Relaxed structures from a DFT study of an O vacancy near the interface of Si4O5N2 on Si(001)

They can include metastable forms and reference structures, such as a clean host or a free molecule. Learned potentials proposed many of the starting structures, and made any amorphous part.

A periodic cell (H6N22O53Si154), relaxed in HSE06:
235
Lattice="11.5491 0 0 0 11.5491 0 -0.5436 -0.5228 28.8671" pbc="T T T"
O 10.905 7.29 0.141
O 3.297 11.319 0.347
O 0.389 11.351 0.324
Si 10.297 11.413 0.519
Si 9.295 3.83 0.566
O 5.144 6.035 0.61
Si 4.938 11.255 0.633
Si 2.186 3.568 0.663
Si 4.566 7.543 0.675
Si 5.17 3.294 0.829
Si 9.472 7.446 0.993
Si 2.268 7.583 1.045
Si 1.84 11.351 1.138
Si 9.566 1.786 1.826
O 5.554 8.078 1.853
Si 5.465 5.241 2.046
Si 1.798 5.522 2.048
Si 9.56 9.571 1.972
Si 5.479 1.465 2.136
Si 1.841 1.831 2.24
Si 9.389 5.512 2.221
Si 5.536 9.668 2.296
Si 1.817 9.424 2.397
Si 7.583 1.718 3.265
Si 11.358 1.858 3.422
Si 7.398 5.597 3.416
Si 11.405 5.554 3.439
Si 7.622 9.647 3.395
Si 3.653 5.561 3.523
Si 11.34 9.451 3.53
Si 3.7 1.724 3.639
Si 3.693 9.567 3.749
Si 7.504 3.644 4.737
Si 7.506 7.603 4.705
Si 7.59 -0.069 4.82
Si 11.363 7.493 4.824
Si 11.371 11.446 4.791
Si 3.708 3.683 4.925
Si 11.386 3.699 4.871
Si 3.705 7.514 4.884
Si 3.649 11.448 5.06
Si 9.413 7.527 6.14
Si 9.485 -0.108 6.194
Si 1.757 3.678 6.246
Si 5.655 3.667 6.221
Si 9.421 3.695 6.167
Si 1.745 7.531 6.197
Si 5.652 7.551 6.187
Si 5.668 11.422 6.224
Si 1.676 11.432 6.262
Si 9.43 5.624 7.542
Si 1.725 9.473 7.544
Si 9.457 9.475 7.508
Si 1.74 1.775 7.622
Si 5.64 1.761 7.597
Si 9.467 1.788 7.573
Si 1.758 5.624 7.585
Si 5.661 5.622 7.554
Si 5.632 9.477 7.553
Si 3.699 1.745 8.931
Si 7.552 1.752 8.944
Si 3.714 5.629 8.92
Si 7.547 5.626 8.948
Si 11.365 5.628 8.926
Si 3.67 9.492 8.878
Si 7.554 9.486 8.907
Si 11.369 9.483 8.903
Si 11.377 1.773 8.961
Si -0.159 -0.167 10.314
Si 3.693 -0.175 10.299
Si 7.546 -0.167 10.319
Si -0.159 3.691 10.291
Si 3.707 3.674 10.265
Si 7.54 3.676 10.269
Si -0.159 7.585 10.269
Si 3.681 7.591 10.259
Si 7.552 7.58 10.274
Si 9.452 3.636 11.611
Si 1.787 3.655 11.63
Si 5.626 3.681 11.629
Si 1.762 7.556 11.65
Si 9.479 7.604 11.625
Si 5.611 7.659 11.608
Si 1.784 -0.181 11.683
Si 5.606 -0.166 11.682
Si 9.472 -0.163 11.685
Si 9.503 5.607 12.827
Si 5.582 5.693 12.841
Si 1.767 1.748 13.046
Si 5.607 1.764 13.028
Si 1.773 5.584 12.956
Si 9.458 1.756 13.052
Si 1.819 9.454 13.078
Si 5.656 9.507 13.126
Si 9.463 9.487 13.077
Si 7.556 5.772 14.049
Si -0.202 5.426 14.238
Si 3.729 5.675 14.275
Si -0.166 1.692 14.421
Si 7.519 1.742 14.413
Si 3.698 1.805 14.414
Si -0.14 9.408 14.396
Si 3.736 9.456 14.515
Si 7.593 9.592 14.551
Si 7.405 3.886 15.335
Si -0.103 7.347 15.519
Si 7.625 7.502 15.638
Si 3.653 3.809 15.696
Si -0.195 -0.246 15.799
Si 3.738 -0.101 15.799
Si -0.241 3.592 15.809
Si 3.787 7.464 15.84
Si 7.615 -0.023 16.069
Si 9.137 3.857 16.83
Si 5.644 4.444 16.784
Si 5.82 6.788 16.933
Si 1.736 6.877 16.87
Si 9.589 7.017 16.877
Si 1.742 0.187 16.988
H 1.72 1.684 16.965
Si 1.742 4.36 16.991
Si 5.556 -0.032 17.32
Si 9.663 -0.062 17.475
N 9.53 5.37 17.562
O 8.296 2.757 17.8
O 1.411 7.872 18.143
O 5.315 10.126 18.214
O 6.028 3.952 18.337
N 5.614 1.358 18.428
O 9.469 10.201 18.445
O 10.196 1.09 18.542
O 2.025 3.66 18.453
O 6.305 6.957 18.494
N 9.869 7.621 18.49
Si 6.881 2.599 18.609
Si 9.887 6.008 19.123
Si 1.805 -0.035 19.321
Si 9.396 8.934 19.445
N 3.517 -0.083 19.612
Si 1.752 8.397 19.626
O 3.363 8.69 19.581
Si 4.383 9.956 19.557
Si 4.487 1.35 19.783
N 0.994 1.499 19.9
Si 1.855 3.052 19.948
Si 7.16 7.044 19.87
Si 10.825 1.318 20.038
N 7.796 8.66 20.002
N 1.128 10.011 19.996
O 7.364 2.313 20.114
N 8.506 5.922 20.143
N 3.407 2.552 20.562
O 1.217 7.127 20.569
O 1.101 4.337 20.722
Si 0.212 5.765 20.651
O 7.497 -0.304 20.813
O 10.346 9.055 20.8
O 5.382 9.695 20.799
O 10.595 0.009 20.942
O 10.092 2.49 20.894
H 6.153 6.816 20.911
Si 6.985 9.729 21.055
Si 6.989 1.183 21.235
Si -0.108 10.209 21.181
N 5.306 1.193 21.331
Si 8.955 5.632 21.765
N 10.684 5.877 22.026
H 2.832 0.548 22.08
Si 3.813 1.635 22.062
Si 9.205 2.652 22.271
O 8.582 4.137 22.251
O 7.941 1.642 22.457
O 8.019 6.657 22.59
O 7.282 9.25 22.585
O 0.575 10.37 22.651
Si 7.178 7.813 23.324
O 5.59 7.444 23.375
O 3.912 2.054 23.637
O 10.126 2.412 23.565
H 1.472 5.117 23.636
Si 10.928 6.179 23.71
O 10.743 7.771 24.037
Si 1.004 10.882 24.155
H 7.055 4.382 24.345
N 0.822 5.481 24.317
O 2.5 -0.059 24.376
O 3.195 8.077 24.357
O 9.63 5.553 24.469
O 0.027 0.53 24.605
Si 4.679 7.517 24.707
Si 3.566 1.052 24.913
Si 10.47 1.648 24.94
N 7.788 7.756 24.924
N 0.859 9.473 25.114
N 7.092 4.956 25.174
Si 8.356 6.101 25.313
Si 10.88 8.753 25.325
O 4.899 0.283 25.419
O 4.591 6.03 25.384
O 9.762 9.905 25.457
O 9.202 0.909 25.624
Si 2.169 8.491 25.565
N 5.345 8.629 25.838
O 11.007 2.753 25.977
Si 1.325 5.55 25.967
Si 7.026 8.838 26.047
N 7.25 10.558 26.042
O 3.028 1.965 26.133
Si 5.723 5.15 26.177
O 1.812 7.067 26.252
Si 8.882 11.01 26.267
O 2.458 4.475 26.392
Si 5.906 -0.073 26.658
O 10.88 7.89 26.686
O 2.928 9.38 26.667
N 5.084 3.682 26.804
N 8.846 6.17 26.936
Si 3.388 3.299 27.015
N -0.029 5.241 26.984
Si 4.422 9.112 27.188
O 6.458 1.305 27.308
Si -0.416 3.601 27.337
O 6.282 6.036 27.427
Si 10.439 6.504 27.406
O 7.428 8.384 27.559
Si 6.055 2.756 27.938
Si 7.613 6.802 27.948
N 5.072 10.55 27.886
O 9.212 11.002 27.858
O 0.694 2.852 28.226
O 4.35 7.911 28.25
O 9.851 3.572 28.285
O 7.404 3.43 28.516
H 1.202 7.287 28.556
N 3.171 3 28.729

A periodic cell (H12N44O107Si308), relaxed in HSE06:
471
Lattice="11.5491 11.5491 0 -11.5491 11.5491 0 -0.5436 -0.5228 28.8671" pbc="T T T"
O -0.638 18.838 0.147
O -0.639 7.28 0.158
O -8.249 11.318 0.35
O -11.159 11.353 0.33
O 0.39 11.352 0.331
O 3.3 11.32 0.353
Si -1.251 11.417 0.524
Si 10.298 11.415 0.523
Si -2.251 3.828 0.572
O 5.148 6.033 0.617
Si -6.608 11.25 0.636
Si 4.941 11.253 0.637
Si -2.249 15.381 0.573
O 5.148 17.581 0.614
Si 2.19 3.566 0.666
Si -6.978 7.541 0.677
Si 4.572 7.541 0.681
Si 2.191 15.116 0.664
Si -6.372 14.842 0.834
Si 5.176 14.842 0.831
Si -2.078 7.444 1
Si 2.273 7.584 1.046
Si -2.073 18.996 0.996
Si 2.273 19.133 1.045
Si -9.706 11.351 1.142
Si 1.843 11.352 1.143
Si -1.983 13.337 1.831
Si 9.565 13.335 1.831
O -5.992 8.076 1.856
O 5.557 8.076 1.862
Si 1.796 5.522 2.048
Si -1.992 9.572 1.975
Si 9.559 9.572 1.976
Si 1.798 17.072 2.048
Si -6.066 13.011 2.139
Si 5.483 13.013 2.139
Si -6.081 16.788 2.055
Si 5.466 16.787 2.052
Si -2.166 5.512 2.227
Si -9.707 13.38 2.245
Si 1.842 13.381 2.244
Si -2.162 17.065 2.226
Si -6.013 9.665 2.302
Si 5.537 9.667 2.302
Si 1.817 9.423 2.4
Si 1.818 20.972 2.399
Si -3.966 13.269 3.27
Si 7.583 13.268 3.27
Si -0.19 1.859 3.424
Si -4.153 5.598 3.423
Si -0.148 5.556 3.439
Si -3.929 9.648 3.399
Si 7.621 9.648 3.399
Si -0.189 13.408 3.425
Si -4.15 17.149 3.422
Si -0.145 17.105 3.44
Si 3.651 5.56 3.524
Si -0.209 9.451 3.53
Si 3.652 17.11 3.524
Si -0.208 21.001 3.531
Si -7.847 13.273 3.641
Si 3.701 13.273 3.641
Si -7.857 9.566 3.753
Si 3.692 9.566 3.753
Si -4.046 7.605 4.71
Si 7.505 7.605 4.71
Si -4.046 15.196 4.741
Si 7.502 15.195 4.742
Si -0.189 7.494 4.824
Si -0.18 11.447 4.793
Si 11.369 11.448 4.793
Si -3.963 11.482 4.824
Si 7.587 11.482 4.824
Si -0.188 19.044 4.825
Si -0.167 3.701 4.871
Si 3.703 7.514 4.886
Si -7.844 15.233 4.927
Si 3.705 15.233 4.927
Si -0.166 15.25 4.872
Si 3.702 19.063 4.886
Si -7.903 11.449 5.061
Si 3.647 11.448 5.062
Si -2.138 7.529 6.142
Si -2.137 19.078 6.142
Si -2.131 3.696 6.17
Si 1.752 3.681 6.246
Si 1.741 7.531 6.196
Si -5.902 7.554 6.19
Si 5.648 7.553 6.19
Si -5.886 11.425 6.226
Si -2.067 11.443 6.196
Si 5.664 11.423 6.227
Si 9.482 11.442 6.196
Si -5.898 15.219 6.222
Si -2.131 15.246 6.169
Si 1.753 15.229 6.246
Si 5.651 15.218 6.223
Si 1.742 19.082 6.197
Si -9.876 11.435 6.262
Si 1.673 11.432 6.261
Si -2.123 5.626 7.544
Si -2.097 9.478 7.51
Si 1.719 9.472 7.542
Si 9.452 9.477 7.511
Si -2.123 17.176 7.545
Si 1.719 21.026 7.543
Si 1.732 1.78 7.622
Si -5.894 5.624 7.555
Si 1.754 5.626 7.586
Si -5.923 9.481 7.555
Si 5.627 9.479 7.555
Si -5.916 13.314 7.598
Si -2.089 13.34 7.575
Si 1.733 13.325 7.62
Si 5.634 13.312 7.598
Si 9.461 13.338 7.576
Si -5.893 17.174 7.558
Si 1.753 17.175 7.584
Si -4.008 5.628 8.948
Si -0.188 5.63 8.928
Si 3.709 5.631 8.922
Si -7.888 9.501 8.877
Si -4.001 9.491 8.908
Si -0.185 9.485 8.903
Si 3.661 9.49 8.874
Si 7.549 9.486 8.911
Si -7.859 13.303 8.928
Si -4.006 13.307 8.945
Si 3.691 13.294 8.927
Si 7.545 13.302 8.945
Si -0.188 17.181 8.927
Si 3.707 17.181 8.917
Si -0.184 21.035 8.903
Si -0.179 1.777 8.963
Si -0.178 13.326 8.96
Si -4.007 17.178 8.951
Si -4.014 3.678 10.27
Si -0.164 3.695 10.294
Si -7.88 7.597 10.252
Si -4.006 7.584 10.273
Si -0.164 7.587 10.271
Si 3.675 7.593 10.261
Si 7.542 7.581 10.281
Si -11.714 11.386 10.315
Si -7.873 11.386 10.295
Si -4.014 11.389 10.319
Si -0.166 11.386 10.311
Si 3.679 11.371 10.29
Si 7.538 11.383 10.322
Si -7.85 15.227 10.268
Si -4.018 15.23 10.274
Si -0.166 15.244 10.291
Si 3.696 15.223 10.258
Si -0.167 19.138 10.27
Si -2.101 3.643 11.612
Si 1.782 3.659 11.635
Si -2.078 7.607 11.622
Si -5.953 7.668 11.597
Si 5.599 7.656 11.616
Si -5.934 15.239 11.634
Si -2.102 15.191 11.61
Si 1.78 15.207 11.628
Si 5.613 15.227 11.618
Si 1.754 19.111 11.648
Si -2.077 19.158 11.627
Si 1.757 7.558 11.651
Si -9.776 11.379 11.687
Si -5.962 11.403 11.672
Si -2.084 11.393 11.681
Si 1.776 11.371 11.679
Si 5.588 11.372 11.671
Si 9.466 11.39 11.685
Si -2.052 5.614 12.831
Si -5.988 5.696 12.818
Si -2.055 17.161 12.828
Si 5.564 5.695 12.858
Si 1.769 5.588 12.96
Si -5.956 13.325 13.034
Si 1.76 13.299 13.042
Si 5.583 13.301 13.007
Si 1.764 17.138 12.951
Si -2.094 1.761 13.051
Si -9.739 9.461 13.077
Si -5.919 9.528 13.105
Si -2.093 9.492 13.07
Si 1.813 9.458 13.076
Si 5.645 9.507 13.13
Si 9.457 9.492 13.08
Si -9.791 13.305 13.057
Si -2.096 13.31 13.051
Si -4.019 5.774 14.022
Si -4.002 17.326 14.05
Si -0.201 5.437 14.242
Si -0.208 16.982 14.235
Si 3.71 5.674 14.302
Si 3.72 17.228 14.268
Si -0.175 1.709 14.435
Si -0.145 9.412 14.39
Si -0.17 13.243 14.418
Si -4.038 13.305 14.409
Si 7.494 13.267 14.377
Si -7.862 13.366 14.429
Si 3.687 13.354 14.412
Si -0.144 20.966 14.398
Si -7.824 9.465 14.513
Si 3.725 9.453 14.52
Si -3.984 9.627 14.51
Si 7.586 9.594 14.551
Si -4.209 3.859 15.266
Si -4.155 15.444 15.341
Si -0.111 7.357 15.524
Si -0.11 18.903 15.516
Si -3.999 7.542 15.571
Si -3.937 19.053 15.639
Si 3.621 3.811 15.737
Si 3.634 15.363 15.691
Si -0.259 3.615 15.827
Si -7.775 7.468 15.834
Si -11.737 11.315 15.804
Si -0.193 11.305 15.795
Si 3.734 11.448 15.799
Si -7.812 11.454 15.807
Si -0.25 15.145 15.804
Si 3.76 7.468 15.865
Si -3.935 11.536 16.057
Si 7.62 11.533 16.063
Si -2.482 3.857 16.739
Si -2.052 7.071 16.768
Si -2.415 15.415 16.827
Si -5.918 15.992 16.795
Si 5.63 15.998 16.768
Si -5.745 6.795 16.926
Si 5.808 6.791 16.94
Si 1.707 6.874 16.914
Si 1.727 18.431 16.869
Si -1.967 18.574 16.873
Si 1.741 11.726 16.996
Si -9.803 11.754 17.002
H 1.716 13.224 16.982
H -9.823 13.253 16.983
Si 1.727 15.912 16.989
Si 1.712 4.373 17.053
Si -5.982 11.51 17.317
Si 5.563 11.523 17.307
N -2.258 5.421 17.411
Si -1.885 11.496 17.462
Si 9.676 11.504 17.478
N -2.018 16.927 17.559
O -3.264 2.754 17.754
O -3.245 14.31 17.8
O 1.412 19.43 18.142
O 1.39 7.83 18.217
O -6.218 10.116 18.209
O 5.342 10.133 18.208
O -5.517 15.494 18.342
O 6.033 15.507 18.316
N -1.792 7.628 18.406
O -2.088 10.217 18.438
O 9.477 10.218 18.448
N -5.908 12.892 18.434
N 5.615 12.915 18.412
O 2.017 15.204 18.449
O -1.32 1.107 18.54
O 1.988 3.722 18.542
O -5.255 6.972 18.486
O 6.314 6.963 18.495
O -1.341 12.646 18.53
N -1.676 19.179 18.485
Si -4.656 14.146 18.614
Si 6.883 14.151 18.584
Si -1.859 6.005 18.947
Si -1.654 17.566 19.119
Si -9.721 11.52 19.337
Si 1.822 11.5 19.332
Si -2.173 8.932 19.412
Si -2.143 20.494 19.442
O -0.43 5.45 19.464
Si 4.41 9.963 19.55
O -8.17 8.679 19.577
O 3.404 8.688 19.561
Si -7.15 9.944 19.554
N -8.009 11.454 19.612
N 3.535 11.467 19.604
Si 1.764 19.946 19.626
Si 1.802 8.378 19.674
Si -7.023 12.871 19.795
Si 4.496 12.906 19.772
N 1.033 1.507 19.933
Si -4.417 7.062 19.874
N 1.006 13.036 19.903
Si 1.858 14.596 19.945
Si -4.379 18.604 19.871
Si -0.691 1.331 20.038
Si 1.917 3.053 20.021
N -3.76 8.665 20.01
N 7.807 8.67 20.002
N -10.399 10.013 20.003
N 1.171 9.993 20.029
Si -0.713 12.855 20.029
N -3.072 5.927 20.125
O -4.171 13.863 20.12
O 7.387 13.861 20.083
N -3.034 17.481 20.142
N -8.077 14.076 20.571
N 3.413 14.102 20.555
Si 0.221 17.315 20.648
O 1.228 18.674 20.566
O 1.345 7.113 20.67
O -1.182 9.025 20.745
O 1.105 15.882 20.721
Si 0.435 5.714 20.815
O -6.156 9.698 20.802
O 5.4 9.712 20.8
O -4.016 11.241 20.812
O 7.519 11.254 20.822
O -1.19 20.611 20.795
O -1.42 2.5 20.9
H -5.421 6.834 20.916
H 6.164 6.829 20.913
O -0.948 11.533 20.914
O 10.613 11.565 20.931
O -1.438 14.024 20.896
O 1.32 4.309 20.962
Si -4.554 9.736 21.065
Si 7.003 9.739 21.059
Si -0.104 10.186 21.17
Si -4.526 12.725 21.24
Si 7.01 12.748 21.22
Si -0.095 21.764 21.179
N -6.205 12.701 21.345
N 5.326 12.76 21.316
Si -2.544 5.653 21.733
Si -2.584 17.184 21.762
N -0.808 5.885 22.03
N -0.855 17.429 22.026
H -8.678 12.081 22.089
H 2.862 12.086 22.07
Si -7.689 13.162 22.074
Si 3.831 13.184 22.054
O -2.922 4.162 22.224
O -2.951 15.685 22.239
Si -2.319 2.67 22.264
Si -2.323 14.203 22.271
O 7.954 13.223 22.441
O -3.58 13.187 22.462
O -3.473 6.692 22.558
O -4.258 9.261 22.597
O 7.296 9.252 22.588
O -3.522 18.206 22.591
O -10.97 10.378 22.654
O 0.546 10.356 22.658
Si -4.342 7.813 23.318
Si 7.188 7.814 23.324
O -5.928 7.428 23.374
O 5.6 7.446 23.377
O -1.413 2.425 23.57
O -7.606 13.593 23.645
O 3.924 13.599 23.631
O -1.404 13.975 23.569
H 1.433 16.571 23.643
H 1.263 4.765 23.722
Si -0.604 6.172 23.721
Si -0.612 17.724 23.71
O -0.767 7.753 24.08
O -0.788 19.313 24.052
Si -10.538 10.888 24.157
Si 1.001 10.883 24.151
H -4.48 4.376 24.349
N 0.841 5.467 24.313
H -4.489 15.934 24.348
N 0.828 17.02 24.314
O -8.333 8.077 24.35
O 3.208 8.088 24.357
O -9.042 11.495 24.379
O 2.501 11.492 24.362
O -1.92 5.547 24.452
O -1.916 17.1 24.464
O 0.036 0.538 24.61
O 0.034 12.085 24.606
Si -6.85 7.511 24.701
Si 4.688 7.518 24.708
Si -1.073 1.654 24.944
N -3.739 7.752 24.922
Si -7.969 12.596 24.919
Si 3.571 12.596 24.906
Si -1.072 13.203 24.943
N -3.75 19.307 24.925
N 0.869 9.484 25.126
N 0.872 21.024 25.114
N -4.446 4.954 25.175
N -4.45 16.508 25.177
Si -3.179 6.096 25.316
Si -3.184 17.651 25.314
Si -0.655 20.303 25.334
O -6.946 6.027 25.381
O 4.598 6.034 25.39
Si -0.652 8.755 25.355
O -6.643 11.819 25.428
O 4.899 11.823 25.418
O -1.775 9.904 25.467
O 9.775 9.907 25.462
Si -9.364 8.491 25.554
Si 2.179 8.496 25.56
O -2.341 12.459 25.62
O 9.209 12.46 25.624
N -6.187 8.621 25.836
N 5.355 8.627 25.841
O -0.539 2.763 25.98
Si 1.334 5.544 25.966
Si -4.506 8.834 26.044
Si 7.036 8.838 26.048
N -4.288 10.555 26.045
N 7.257 10.559 26.042
O -0.542 14.306 25.985
Si 1.333 17.096 25.963
O -8.51 13.512 26.136
O 3.035 13.512 26.126
Si -5.817 5.147 26.177
O 1.795 7.069 26.227
Si -5.819 16.701 26.181
O 1.816 18.615 26.236
Si -2.658 11.012 26.27
Si 8.89 11.011 26.269
O 2.465 4.469 26.393
O 2.465 16.021 26.39
O -0.661 7.905 26.724
O -8.605 9.373 26.662
O 2.936 9.368 26.677
Si -5.634 11.469 26.665
Si 5.908 11.472 26.657
O -0.657 19.447 26.699
N -6.457 15.232 26.809
N 5.09 15.23 26.805
N -2.685 6.167 26.937
N -2.691 17.722 26.936
N -0.013 5.243 27.003
Si -8.151 14.846 27.019
Si 3.395 14.845 27.013
N -0.018 16.793 26.989
Si -7.113 9.102 27.187
Si 4.432 9.105 27.194
Si -0.409 3.603 27.347
O -5.088 12.85 27.314
O 6.458 12.851 27.306
Si -0.41 15.155 27.344
O -5.254 6.032 27.427
Si -1.096 6.505 27.423
O -5.257 17.584 27.432
Si -1.099 18.057 27.412
O -4.106 8.38 27.556
O 7.438 8.386 27.56
Si -3.923 6.799 27.946
N -6.467 10.54 27.891
N 5.077 10.547 27.889
O -2.332 11.011 27.862
O 9.216 11.007 27.861
Si -5.487 14.304 27.942
Si 6.061 14.303 27.939
Si -3.926 18.353 27.948
O 0.702 2.843 28.227
O -7.189 7.902 28.248
O 0.701 14.399 28.227
O -1.688 3.573 28.299
O 4.363 7.905 28.255
O -1.687 15.132 28.299
O -4.137 3.425 28.513
O -4.135 14.976 28.515
H 1.211 7.289 28.556
H 1.21 18.838 28.555
N -8.371 14.548 28.734
N 3.177 14.546 28.729
